Relaxed crystal structures

MoFe3Pt4 (P4/mmm), relaxed in r2SCAN:
{"group": "P4/mmm", "cell": {"a": 3.846, "c": 7.691}, "sites": [["Mo", "1a", 0, 0, 0], ["Fe", "1c", 0.5, 0.5, 0], ["Fe", "1b", 0, 0, 0.5], ["Fe", "1d", 0.5, 0.5, 0.5], ["Pt", "4i", 0, 0.5, 0.2518]]}

Fe3CuAl4 (P4/mmm), relaxed in r2SCAN:
{"group": "P4/mmm", "cell": {"a": 2.765, "c": 13.239}, "sites": [["Fe", "1a", 0, 0, 0], ["Fe", "2g", 0, 0, 0.2512], ["Cu", "1b", 0, 0, 0.5], ["Al", "2h", 0.5, 0.5, 0.1251], ["Al", "2h", 0.5, 0.5, 0.3742]]}

Fe3PdAl4 (P4/mmm), relaxed in r2SCAN:
{"group": "P4/mmm", "cell": {"a": 2.773, "c": 13.535}, "sites": [["Fe", "1a", 0, 0, 0], ["Fe", "2g", 0, 0, 0.2452], ["Pd", "1b", 0, 0, 0.5], ["Al", "2h", 0.5, 0.5, 0.1222], ["Al", "2h", 0.5, 0.5, 0.367]]}

Fe3CuAl4 (P4/mmm), relaxed in r2SCAN:
{"group": "P4/mmm", "cell": {"a": 2.649, "c": 29.217}, "sites": [["Fe", "1a", 0, 0, 0], ["Cu", "2g", 0, 0, 0.1239], ["Fe", "2g", 0, 0, 0.2478], ["Fe", "2g", 0, 0, 0.374], ["Fe", "1b", 0, 0, 0.5], ["Al", "2h", 0.5, 0.5, 0.062], ["Al", "2h", 0.5, 0.5, 0.1857], ["Al", "2h", 0.5, 0.5, 0.311], ["Al", "2h", 0.5, 0.5, 0.437]]}

Fe3AlB4 (Pmmm), relaxed in r2SCAN:
{"group": "Pmmm", "cell": {"a": 2.879, "b": 2.938, "c": 8.031}, "sites": [["Fe", "1c", 0, 0, 0.5], ["Fe", "2r", 0, 0.5, 0.2001], ["Al", "1b", 0.5, 0, 0], ["B", "2t", 0.5, 0.5, 0.3923], ["B", "2s", 0.5, 0, 0.2769]]}

Fe3CuAl4 (P4/mmm), relaxed in r2SCAN:
{"group": "P4/mmm", "cell": {"a": 5.781, "c": 2.974}, "sites": [["Cu", "1a", 0, 0, 0], ["Fe", "1c", 0.5, 0.5, 0], ["Fe", "2f", 0, 0.5, 0], ["Al", "4k", 0.2552, 0.2552, 0.5]]}

Fe3CuAl4 (P1), relaxed in r2SCAN:
{"group": "P1", "cell": {"a": 4.208, "b": 4.908, "c": 5.044, "alpha": 98.52, "beta": 95.76, "gamma": 92.61}, "sites": [["Fe", "1a", 0, 0, 0], ["Fe", "1a", 0.0155, 0.4742, 0.2585], ["Fe", "1a", 0.5048, 0.7304, 0.6098], ["Cu", "1a", 0.4901, 0.227, 0.8453], ["Al", "1a", 0.0123, 0.9629, 0.4938], ["Al", "1a", 0.5097, 0.7169, 0.1058], ["Al", "1a", 0.5131, 0.2451, 0.3501], ["Al", "1a", 0.9951, 0.4963, 0.7629]]}
